Relaxed structures: P2/c Lu2WO6(001) on I-42d CuGaS2(110)

2 cells of Lu2WO6(001) on 2 of CuGaS2(110), with [100] along [1-10]; the film is strained by +0.7% and +0.4% in the plane and −0.4% along its normal. The learned potential PET-MAD placed the film on the substrate, for up to three pairs of terminations. DFT then relaxed up to 6 Å on each side of the interface, with the rest of the substrate held and the rest of the film rigid, and the same atoms of each slab alone.

The interface (24 Cu, 24 Ga, 32 Lu, 96 O, 48 S and 16 W atoms), relaxed in r2SCAN+rVV10:
240
Lattice="4.3727 6.0972 0 -8.5019 6.0972 0 0 0 57.6" pbc="T T F"
S -3.189 2.337 7.297
S -5.254 8.434 7.297
S -7.486 5.406 7.621
S -1.048 5.406 7.621
Ga -5.573 6.471 8.142
Ga 0.864 6.471 8.142
Cu -1.369 3.237 8.15
Cu -3.434 9.334 8.15
Cu -6.149 8.968 9.318
Cu 0.289 8.968 9.318
S 0.088 2.283 9.529
S -4.242 5.25 9.496
S 2.195 5.25 9.496
Ga -2.126 6.092 9.494
Ga 4.312 6.092 9.494
S -1.976 8.38 9.529
S -3.174 2.287 11.363
Ga -1.013 3.061 11.373
S -7.455 5.346 11.38
S -1.018 5.346 11.38
Cu -5.294 6.093 11.358
Cu 1.143 6.093 11.358
S -5.239 8.384 11.363
Ga -3.078 9.158 11.373
Cu 0 0 13.249
Ga -4.251 3.049 13.249
Ga 2.186 3.049 13.249
S -4.22 5.337 13.247
S 2.218 5.337 13.247
Cu -2.065 6.097 13.249
S 0.029 2.285 13.251
S -2.035 8.382 13.251
S -3.187 2.288 15.126
Cu -1.032 3.049 15.125
S -1.003 5.334 15.123
Ga -5.283 6.097 15.125
Ga 1.154 6.097 15.125
S -5.252 8.385 15.126
Cu -3.097 9.146 15.125
S -3.067 11.431 15.123
Ga 0 0 17
S 0.031 2.288 16.999
Cu -4.251 3.049 17
Cu 2.186 3.049 17
S -4.221 5.334 17.002
S 2.216 5.334 17.002
Ga -2.065 6.097 17
S -2.033 8.385 16.999
Ga -1.032 3.049 18.876
S -7.438 5.337 18.878
S -1.001 5.337 18.878
Cu -5.283 6.097 18.876
Cu 1.154 6.097 18.876
S -5.254 8.382 18.875
S 1.183 8.382 18.875
Ga -3.097 9.146 18.876
Cu 0 0 20.752
S 0.029 2.285 20.754
Ga -4.251 3.049 20.752
Ga 2.186 3.049 20.752
S -4.22 5.337 20.75
S 2.218 5.337 20.75
Cu -2.065 6.097 20.752
S -2.035 8.382 20.754
S -3.187 2.288 22.63
Cu -1.032 3.049 22.628
S -1.003 5.334 22.626
Ga -5.283 6.097 22.628
Ga 1.154 6.097 22.628
S -5.252 8.385 22.63
Cu -3.097 9.146 22.628
S -3.067 11.431 22.626
S 0.063 2.28 24.432
S -4.196 5.331 24.459
S 2.217 5.288 24.5
Ga -2.04 6.112 24.527
Ga 4.348 6.089 24.493
S -2.065 8.395 24.542
Cu 0.087 9.15 24.493
Cu -6.263 9.084 24.588
Ga -1.121 3.068 26.214
Cu -5.335 6.204 26.207
S -7.412 5.342 26.346
S 1.15 8.32 26.343
S -0.976 5.345 26.424
Cu 1.195 6.072 26.386
Ga -3.057 9.169 26.458
S -5.226 8.439 26.558
S 0.043 2.208 27.919
S -4.256 5.182 27.907
Cu -2.119 6.041 28.227
Ga -4.15 2.98 28.323
Ga 2.078 3.259 28.316
S 2.252 5.532 28.345
Cu -4.024 12.042 28.257
S -1.978 8.385 28.353
O 0.937 8.118 29.843
O -3.316 11.107 29.946
O 1.851 2.839 30.076
O -2.364 5.83 30.175
Lu -4.382 6.17 30.308
Lu -0.264 3.157 30.364
O -4.072 8.35 30.437
O 0.201 5.274 30.487
O -1.034 1.129 30.608
O -5.265 4.129 30.578
W 1.607 6.465 30.611
W -2.667 9.55 30.659
O -1.753 3.615 31.833
O 2.519 5.205 31.812
O -5.97 6.687 31.787
O -1.739 8.259 31.877
Lu -3.92 3.199 32.03
Lu -1.463 6.016 32.008
Lu -8.13 6.25 31.99
Lu -5.711 9.03 31.999
O 0.766 7.109 32.229
O 0.579 2.518 32.31
O -3.501 10.141 32.285
O -3.684 5.54 32.361
W -0.851 3.037 33.545
O -0.224 4.777 33.498
W -5.097 6.095 33.54
O -4.49 7.842 33.502
O -0.881 1.011 33.608
O -5.153 4.056 33.635
Lu 1.691 5.893 33.882
Lu -2.559 8.927 33.902
O -2.665 2.952 33.998
O -6.92 6.027 33.965
O 2.305 3.804 34.163
O -1.964 6.84 34.18
O -0.266 2.864 35.292
O -4.517 5.912 35.292
O 0.406 6.786 35.442
O -3.845 9.834 35.442
Lu 0.372 0.749 35.562
Lu -3.879 3.798 35.562
O 2.91 5.666 35.828
O -1.341 8.715 35.828
O -1.944 4.916 35.915
W -1.386 6.671 35.921
O -6.196 7.965 35.915
W -5.637 9.719 35.921
O -2.866 2.664 37.144
O -7.117 5.713 37.144
O 1.516 4.118 37.197
O -2.735 7.167 37.197
Lu -0.738 3.71 37.402
Lu 1.678 6.591 37.394
Lu -4.989 6.759 37.402
Lu -2.573 9.639 37.394
O -0.41 1.457 37.6
O -4.661 4.505 37.6
O -0.434 6.056 37.649
O -4.685 9.105 37.649
W -3.756 3.344 38.861
O -2.316 4.489 38.863
W -8.007 6.393 38.861
O -6.567 7.538 38.863
O 2.965 5.718 38.96
O -1.286 8.766 38.96
Lu 2.413 3.596 39.231
Lu -1.838 6.645 39.231
O 1.075 7.694 39.34
O -3.176 10.743 39.34
O 0.194 3.55 39.501
O -4.057 6.599 39.501
O 0.183 0.766 40.633
O -4.068 3.815 40.633
O -0.579 5.77 40.796
O -4.83 8.819 40.796
Lu 2.334 6.818 40.906
Lu -1.917 9.867 40.906
O 1.779 4.701 41.178
O -2.472 7.75 41.178
O -1.56 2.876 41.275
W -0.12 4.022 41.274
O -5.811 5.925 41.275
W -4.371 7.07 41.274
O 0.785 2.859 42.535
O -3.466 5.908 42.535
O 0.929 7.41 42.487
O -3.322 10.458 42.487
Lu -3.143 3.655 42.734
Lu -7.394 6.704 42.734
Lu -1.183 6.872 42.74
Lu -5.434 9.921 42.74
O 3.232 6.298 42.937
O -1.019 9.347 42.937
O -1.009 4.701 42.986
O -5.26 7.75 42.986
O -1.932 2.45 44.216
O -6.183 5.499 44.216
W 1.878 6.793 44.212
W -2.372 9.841 44.212
O 1.832 4.75 44.305
O -2.419 7.798 44.305
Lu 0 3.569 44.572
Lu -4.251 6.618 44.572
O 0.086 6.679 44.688
O -4.165 9.728 44.688
O 0.632 1.455 44.845
O -3.619 4.504 44.845
O 2.464 6.629 45.952
O -1.787 9.677 45.952
O -1.213 4.386 46.213
Lu 3.041 4.534 46.249
O -5.464 7.435 46.213
Lu -1.21 7.583 46.249
O 1.257 3.282 46.55
W -3.029 4.317 46.604
O -2.994 6.331 46.55
W -7.28 7.366 46.604
O 0.726 8.681 46.634
O -3.525 11.73 46.634
O -0.19 1.805 47.843
O -4.441 4.854 47.843
O -0.213 6.45 47.907
O -4.464 9.499 47.907
Lu -0.006 4.152 48.243
Lu -4.257 7.201 48.243
Lu 2.024 7.459 48.16
Lu -2.227 10.507 48.16
O 2.164 5.148 48.266
O -2.087 8.196 48.266
O -2.228 3.754 48.378
O -6.479 6.803 48.378
W -1.164 6.9 49.49
W -5.415 9.949 49.49
Lu 0.42 1.189 49.901
O 1.322 3.262 49.859
Lu -3.831 4.237 49.901
O -2.929 6.311 49.859
O -1.533 1.609 50.035
O -5.784 4.658 50.035
O -0.532 5.358 50.13
O -4.783 8.406 50.13
O -0.161 8.161 50.253
O -4.412 11.209 50.253

The strained slab of P2/c Lu2WO6(001) alone (32 Lu, 96 O and 16 W atoms), relaxed in r2SCAN+rVV10:
144
Lattice="4.3727 6.0972 0 -8.5019 6.0972 0 0 0 33.6" pbc="T T F"
O 0.562 5.295 6.755
O 0.986 8.087 6.805
O -3.689 8.344 6.756
O -3.264 11.136 6.805
O 1.857 2.746 6.879
O -2.394 5.795 6.879
Lu -0.082 3.113 7.014
Lu -4.333 6.161 7.014
O -0.974 1.053 7.101
O -5.225 4.102 7.101
W 1.624 6.553 7.457
W -2.627 9.602 7.457
O -1.679 3.621 8.509
O -5.93 6.67 8.509
Lu -3.892 3.207 8.664
O 2.567 5.247 8.654
Lu -1.55 5.993 8.732
Lu -8.143 6.256 8.664
O -1.684 8.295 8.654
Lu -5.801 9.042 8.732
O 0.55 2.492 9.043
O -3.701 5.541 9.043
O 0.717 7.028 9.038
O -3.534 10.077 9.038
O -0.229 4.773 10.222
O -4.48 7.822 10.222
O -0.91 1.029 10.339
W -0.869 3.034 10.271
O -5.161 4.077 10.339
W -5.12 6.083 10.271
Lu 1.692 5.857 10.65
O -2.69 2.997 10.671
O -6.941 6.046 10.671
Lu -2.559 8.905 10.65
O 2.26 3.77 10.919
O -1.991 6.819 10.919
O -0.28 2.854 12.028
O -4.531 5.903 12.028
O 0.392 6.776 12.178
O -3.859 9.825 12.178
Lu 0.358 0.74 12.298
Lu -3.893 3.788 12.298
O 2.896 5.656 12.564
O -1.355 8.705 12.564
O -1.958 4.907 12.651
W -1.399 6.661 12.657
O -6.209 7.955 12.651
W -5.65 9.71 12.657
O -2.88 2.655 13.88
O 1.502 4.108 13.932
O -7.131 5.703 13.88
O -2.749 7.157 13.932
Lu -0.751 3.7 14.138
Lu 1.664 6.581 14.13
Lu -5.002 6.749 14.138
Lu -2.587 9.63 14.13
O -0.424 1.447 14.336
O -4.675 4.496 14.336
O -0.448 6.047 14.384
O -4.699 9.095 14.384
W -3.77 3.334 15.597
O -2.33 4.48 15.599
W -8.021 6.383 15.597
O -6.581 7.529 15.599
O 2.951 5.708 15.696
O -1.3 8.757 15.696
Lu 2.399 3.587 15.967
Lu -1.852 6.635 15.967
O 1.061 7.685 16.076
O -3.19 10.733 16.076
O 0.18 3.541 16.237
O -4.071 6.59 16.237
O 0.169 0.756 17.369
O -4.082 3.805 17.369
O -0.593 5.761 17.532
O -4.844 8.809 17.532
Lu 2.32 6.809 17.641
Lu -1.931 9.857 17.641
O 1.765 4.692 17.914
O -2.486 7.74 17.914
O -1.574 2.866 18.01
W -0.134 4.012 18.01
O -5.825 5.915 18.01
W -4.385 7.061 18.01
O 0.915 7.4 19.222
O -3.336 10.449 19.222
O 0.771 2.85 19.271
O -3.48 5.898 19.271
Lu -3.157 3.646 19.47
Lu -7.408 6.694 19.47
Lu -1.197 6.863 19.475
Lu -5.448 9.911 19.475
O -1.023 4.691 19.722
O 3.218 6.288 19.672
O -5.274 7.74 19.722
O -1.033 9.337 19.672
W 1.865 6.783 20.948
W -2.386 9.832 20.948
O -1.946 2.441 20.952
O 1.818 4.74 21.04
O -6.197 5.489 20.952
O -2.433 7.789 21.04
Lu -0.014 3.56 21.307
Lu -4.265 6.608 21.307
O 0.072 6.67 21.423
O -4.179 9.718 21.423
O 0.619 1.445 21.581
O -3.633 4.494 21.581
O 2.45 6.619 22.687
O -1.801 9.668 22.687
O -1.226 4.377 22.948
O -5.478 7.425 22.948
Lu 3.027 4.524 22.985
Lu -1.224 7.573 22.985
O 1.243 3.273 23.286
W -3.042 4.308 23.339
O -3.008 6.321 23.286
W -7.293 7.356 23.339
O 0.712 8.672 23.37
O -3.539 11.72 23.37
O -0.204 1.796 24.578
O -4.454 4.844 24.578
O -0.227 6.44 24.643
O -4.478 9.489 24.643
Lu 2.01 7.449 24.895
Lu -2.241 10.498 24.895
Lu -0.02 4.143 24.979
O 2.15 5.138 25.002
Lu -4.271 7.191 24.979
O -2.101 8.187 25.002
O -2.242 3.745 25.113
O -6.493 6.793 25.113
W -1.178 6.891 26.226
W -5.429 9.939 26.226
Lu 0.406 1.179 26.636
O 1.308 3.252 26.595
Lu -3.845 4.228 26.636
O -2.943 6.301 26.595
O -1.547 1.6 26.77
O -5.798 4.648 26.77
O -0.545 5.348 26.866
O -4.796 8.397 26.866
O -0.174 8.151 26.989
O -4.425 11.2 26.989

The interface (24 Cu, 24 Ga, 32 Lu, 96 O, 48 S and 16 W atoms), relaxed in r2SCAN+rVV10:
240
Lattice="4.3727 6.0972 0 -8.5019 6.0972 0 0 0 57.6" pbc="T T F"
S -3.189 2.337 6.759
S -5.254 8.434 6.759
S -7.486 5.406 7.084
S -1.048 5.406 7.084
Cu -1.369 3.237 7.613
Ga -5.573 6.471 7.604
Ga 0.864 6.471 7.604
Cu -3.434 9.334 7.613
Cu -6.149 8.968 8.781
Cu 0.289 8.968 8.781
S 0.088 2.283 8.992
S -4.242 5.25 8.959
S 2.195 5.25 8.959
Ga -2.126 6.092 8.956
Ga 4.312 6.092 8.956
S -1.976 8.38 8.992
S -3.174 2.287 10.825
Ga -1.013 3.061 10.835
S -7.455 5.346 10.843
S -1.018 5.346 10.843
Cu -5.294 6.093 10.821
Cu 1.143 6.093 10.821
S -5.239 8.384 10.825
Ga -3.078 9.158 10.835
Cu 0 0 12.712
S 0.029 2.285 12.713
Ga -4.251 3.049 12.712
Ga 2.186 3.049 12.712
S -4.22 5.337 12.71
S 2.218 5.337 12.71
Cu -2.065 6.097 12.712
S -2.035 8.382 12.713
S -3.187 2.288 14.589
Cu -1.032 3.049 14.587
S -1.003 5.334 14.586
Ga -5.283 6.097 14.587
Ga 1.154 6.097 14.587
S -5.252 8.385 14.589
Cu -3.097 9.146 14.587
S -3.067 11.431 14.586
Ga 0 0 16.463
S 0.031 2.288 16.461
Cu -4.251 3.049 16.463
Cu 2.186 3.049 16.463
S -4.221 5.334 16.465
S 2.216 5.334 16.465
Ga -2.065 6.097 16.463
S -2.033 8.385 16.461
Ga -1.032 3.049 18.339
S -7.438 5.337 18.341
S -1.001 5.337 18.341
Cu -5.283 6.097 18.339
Cu 1.154 6.097 18.339
S -5.254 8.382 18.337
S 1.183 8.382 18.337
Ga -3.097 9.146 18.339
Cu 0 0 20.215
S 0.029 2.285 20.216
Ga -4.251 3.049 20.215
Ga 2.186 3.049 20.215
S -4.22 5.337 20.213
S 2.218 5.337 20.213
Cu -2.065 6.097 20.215
S -2.035 8.382 20.216
S -3.187 2.288 22.092
Cu -1.032 3.049 22.09
S -1.003 5.334 22.089
Ga -5.283 6.097 22.09
Ga 1.154 6.097 22.09
S -5.252 8.385 22.092
Cu -3.097 9.146 22.09
S -3.067 11.431 22.089
Cu 2.133 3.093 23.924
S -4.191 5.29 23.941
S -1.975 8.373 23.917
Ga -0.019 0.026 23.958
S -0.007 2.311 23.998
S 2.194 5.37 23.98
Ga -2.047 6.085 23.962
Cu -4.177 2.996 24.059
Cu -5.309 6.144 25.699
S -5.242 8.404 25.745
Ga -3.109 9.187 25.709
S -0.953 5.338 25.844
S -7.439 5.355 25.817
Cu 1.189 6.147 25.901
S -3.184 2.337 26.039
Ga -0.999 3.029 25.951
Cu -2.434 6.275 27.19
S -2.053 8.454 27.59
S 0.193 2.135 27.727
S 2.274 5.228 27.672
S -4.447 5.54 27.694
Ga -6.196 9.071 27.717
Cu -4.013 12.029 27.79
Ga -4.248 3.248 27.915
O -1.941 4.048 28.655
O -5.32 8.305 29.22
O 0.36 8.41 29.502
Lu 1.123 6.393 29.744
O -3.725 11.431 29.657
Lu -3.353 9.412 29.765
W -1.069 3.271 29.941
O -1.49 1.488 29.972
O 0.507 4.209 30.029
O -5.624 4.58 29.983
O -3.36 6.884 30.022
W -5.074 6.308 30.058
O -2.043 4.112 31.323
O -6.249 7.124 31.289
Lu -0.089 0.208 31.418
Lu -4.397 3.241 31.438
O 2.226 5.578 31.404
O -2.077 8.656 31.387
Lu 1.876 3.348 31.64
O -0.067 6.747 31.66
O -4.369 9.735 31.75
O -0.034 2.358 31.805
O -4.322 5.466 31.805
Lu -2.283 6.427 31.809
W 1.271 6.318 33.036
W -3.002 9.376 33.038
O 0.681 4.57 33.089
O -7.387 5.305 33.069
O -3.551 7.604 33.145
O 1.23 8.35 33.053
Lu -1.21 3.328 33.338
Lu -5.504 6.44 33.374
O 3.062 6.505 33.513
O -1.175 9.537 33.479
O -1.784 5.491 33.706
O -6.1 8.568 33.673
O 0.696 6.485 34.795
O -3.555 9.534 34.795
O 0.024 2.563 34.945
O -4.227 5.612 34.945
Lu 0.058 8.599 35.065
Lu -4.193 11.648 35.065
O -2.48 3.683 35.331
O -6.731 6.731 35.331
W 1.816 2.678 35.425
O 2.375 4.433 35.419
W -2.435 5.727 35.425
O -1.876 7.481 35.419
O 3.296 6.684 36.647
O -0.955 9.733 36.647
O -1.086 5.231 36.7
O -5.337 8.279 36.7
Lu -1.248 2.758 36.897
Lu 1.168 5.639 36.905
Lu -5.499 5.806 36.897
Lu -3.083 8.687 36.905
O 0.84 7.892 37.104
O -3.411 10.94 37.104
O 0.864 3.292 37.152
O -3.387 6.341 37.152
O 2.746 4.859 38.366
W 4.186 6.005 38.364
O -1.505 7.908 38.366
W -0.065 9.053 38.364
O -2.535 3.631 38.463
O -6.786 6.68 38.463
Lu -1.983 5.752 38.735
Lu -6.234 8.801 38.735
O -0.645 1.654 38.844
O -4.896 4.703 38.844
O 0.236 5.798 39.004
O -4.015 8.847 39.004
O 0.247 8.582 40.136
O -4.004 11.631 40.136
O 1.009 3.578 40.299
O -3.242 6.627 40.299
Lu -1.904 2.53 40.409
Lu -6.155 5.579 40.409
O -1.349 4.647 40.681
O -5.6 7.696 40.681
W 0.55 5.327 40.777
O 1.99 6.473 40.778
W -3.701 8.376 40.777
O -2.261 9.521 40.778
O -0.499 1.939 41.99
O -4.75 4.987 41.99
O -0.355 6.489 42.038
O -4.606 9.538 42.038
Lu 1.613 2.476 42.243
Lu -2.638 5.525 42.243
Lu 3.573 5.693 42.237
Lu -0.678 8.742 42.237
O -2.802 3.051 42.44
O -7.053 6.099 42.44
O 1.439 4.648 42.489
O -2.812 7.696 42.489
W -1.449 2.556 43.716
W -5.699 5.604 43.716
O 2.362 6.898 43.719
O -1.889 9.947 43.719
O -1.402 4.599 43.807
O -5.653 7.647 43.807
Lu 0.43 5.779 44.075
Lu -3.821 8.828 44.075
O 0.344 2.669 44.191
O -3.906 5.718 44.191
O -0.202 7.894 44.348
O -4.453 10.942 44.348
O -2.064 2.751 45.455
O -6.315 5.799 45.455
O 1.683 4.866 45.63
O -2.568 7.914 45.63
Lu -2.665 4.896 45.816
Lu -6.916 7.945 45.816
O -0.365 0.681 46.039
O -4.616 3.73 46.039
W 3.458 5.029 46.081
O -0.762 6.047 46.062
W -0.793 8.078 46.081
O -5.013 9.096 46.062
O 0.503 2.921 47.336
O -3.748 5.97 47.336
Lu -1.468 1.943 47.515
Lu -5.719 4.992 47.515
O 0.445 7.756 47.549
O -3.806 10.804 47.549
Lu 0.315 5.02 47.721
Lu -3.936 8.069 47.721
O 2.36 5.813 47.758
O -1.891 8.862 47.758
O -1.929 4.103 47.91
O -6.18 7.152 47.91
O -0.206 1.203 49.224
O -4.457 4.252 49.224
O -0.821 6.003 49.202
O -5.072 9.052 49.202
W 1.517 2.197 49.296
Lu 3.428 5.057 49.302
W -2.734 5.246 49.296
Lu -0.823 8.106 49.302
O 1.267 4.024 49.625
O -2.984 7.072 49.625
O -2.403 4.479 50.784
O -6.654 7.528 50.784

The strained slab of P2/c Lu2WO6(001) alone (32 Lu, 96 O and 16 W atoms), relaxed in r2SCAN+rVV10:
144
Lattice="4.3727 6.0972 0 -8.5019 6.0972 0 0 0 35.84" pbc="T T F"
O -1.474 3.765 6.737
O -5.727 6.815 6.737
O -0.898 1.225 7.939
O -5.15 4.274 7.939
Lu 1.318 6.318 8.228
Lu -2.933 9.367 8.228
W -1.145 3.058 8.255
O 0.565 4.059 8.331
W -5.396 6.108 8.255
O -3.686 7.107 8.331
O -3.052 2.292 8.377
O -7.303 5.341 8.377
O -1.963 4.22 9.62
O -6.214 7.269 9.62
O 2.377 5.532 9.745
O -1.874 8.581 9.745
Lu 0.041 0.249 9.81
Lu -4.21 3.298 9.81
Lu 1.822 3.324 10.016
Lu -2.429 6.372 10.016
O 0.038 6.637 9.955
O -4.213 9.686 9.956
O -0.137 2.345 10.195
O -4.388 5.394 10.194
O -3.115 2.251 11.445
O -7.366 5.3 11.445
W 1.286 6.321 11.416
W -2.965 9.37 11.416
O 0.718 4.571 11.461
O -3.533 7.619 11.461
Lu -1.226 3.425 11.69
Lu -5.477 6.473 11.69
O 3.07 6.468 11.864
O -1.18 9.516 11.864
O -1.818 5.556 12.034
O -6.069 8.605 12.034
O 0.694 6.508 13.147
O -3.557 9.557 13.147
O 0.021 2.587 13.297
O -4.23 5.635 13.297
Lu 0.056 8.623 13.417
Lu -4.195 11.671 13.417
O -2.483 3.706 13.683
O -6.734 6.755 13.683
W 1.813 2.701 13.776
O 2.372 4.456 13.77
W -2.438 5.75 13.776
O -1.879 7.505 13.77
O 3.294 6.708 14.999
O -0.957 9.757 14.999
O -1.089 5.254 15.051
O -5.34 8.303 15.051
Lu -1.25 2.781 15.249
Lu -5.501 5.83 15.249
Lu 1.165 5.662 15.257
Lu -3.086 8.711 15.257
O 0.861 3.316 15.504
O -3.39 6.364 15.504
O 0.837 7.915 15.455
O -3.414 10.964 15.455
O 2.743 4.883 16.718
W 4.184 6.028 16.716
O -1.508 7.931 16.718
W -0.067 9.077 16.716
O -2.537 3.655 16.815
O -6.788 6.703 16.815
Lu -1.986 5.776 17.086
Lu -6.237 8.825 17.086
O -0.648 1.678 17.195
O -4.899 4.726 17.195
O 0.233 5.822 17.355
O -4.018 8.87 17.355
O 0.245 8.606 18.488
O -4.006 11.655 18.488
O 1.006 3.602 18.65
O -3.245 6.65 18.65
Lu -1.907 2.554 18.76
Lu -6.158 5.602 18.76
O -1.351 4.671 19.033
O -5.602 7.72 19.033
W 0.548 5.35 19.129
O 1.987 6.496 19.129
W -3.703 8.399 19.129
O -2.263 9.545 19.129
O -0.502 1.962 20.341
O -4.753 5.011 20.341
O -0.358 6.513 20.39
O -4.609 9.561 20.39
Lu 1.611 2.5 20.594
Lu -2.64 5.548 20.594
Lu 3.57 5.717 20.588
Lu -0.681 8.765 20.588
O -2.804 3.074 20.791
O 1.436 4.671 20.841
O -7.055 6.123 20.791
O -2.814 7.72 20.841
W -1.451 2.579 22.067
W -5.702 5.628 22.067
O 2.359 6.922 22.071
O -1.892 9.97 22.071
O -1.405 4.622 22.159
O -5.656 7.671 22.159
Lu 0.428 5.803 22.426
Lu -3.823 8.852 22.426
O 0.342 2.693 22.542
O -3.909 5.741 22.542
O -0.205 7.917 22.7
O -4.456 10.966 22.7
O -2.067 2.774 23.806
O -6.318 5.823 23.806
O 1.68 4.889 23.981
O -2.571 7.938 23.981
Lu -2.668 4.92 24.168
Lu -6.919 7.968 24.168
O -0.368 0.705 24.391
O -4.619 3.753 24.391
W 3.455 5.053 24.433
O -0.764 6.071 24.414
W -0.796 8.101 24.433
O -5.015 9.12 24.414
O 0.501 2.945 25.688
O -3.75 5.993 25.688
Lu -1.471 1.966 25.867
Lu -5.722 5.015 25.867
O 0.442 7.779 25.901
O -3.809 10.828 25.901
Lu 0.312 5.044 26.072
O 2.358 5.837 26.11
Lu -3.938 8.092 26.072
O -1.893 8.886 26.11
O -1.932 4.127 26.262
O -6.183 7.176 26.262
O -0.208 1.226 27.575
W 1.514 2.221 27.648
O -4.459 4.275 27.575
W -2.737 5.269 27.648
O -0.824 6.026 27.554
O -5.075 9.075 27.554
Lu 3.425 5.081 27.654
Lu -0.826 8.13 27.654
O 1.264 4.047 27.977
O -2.987 7.096 27.977
O -2.406 4.503 29.135
O -6.656 7.552 29.135
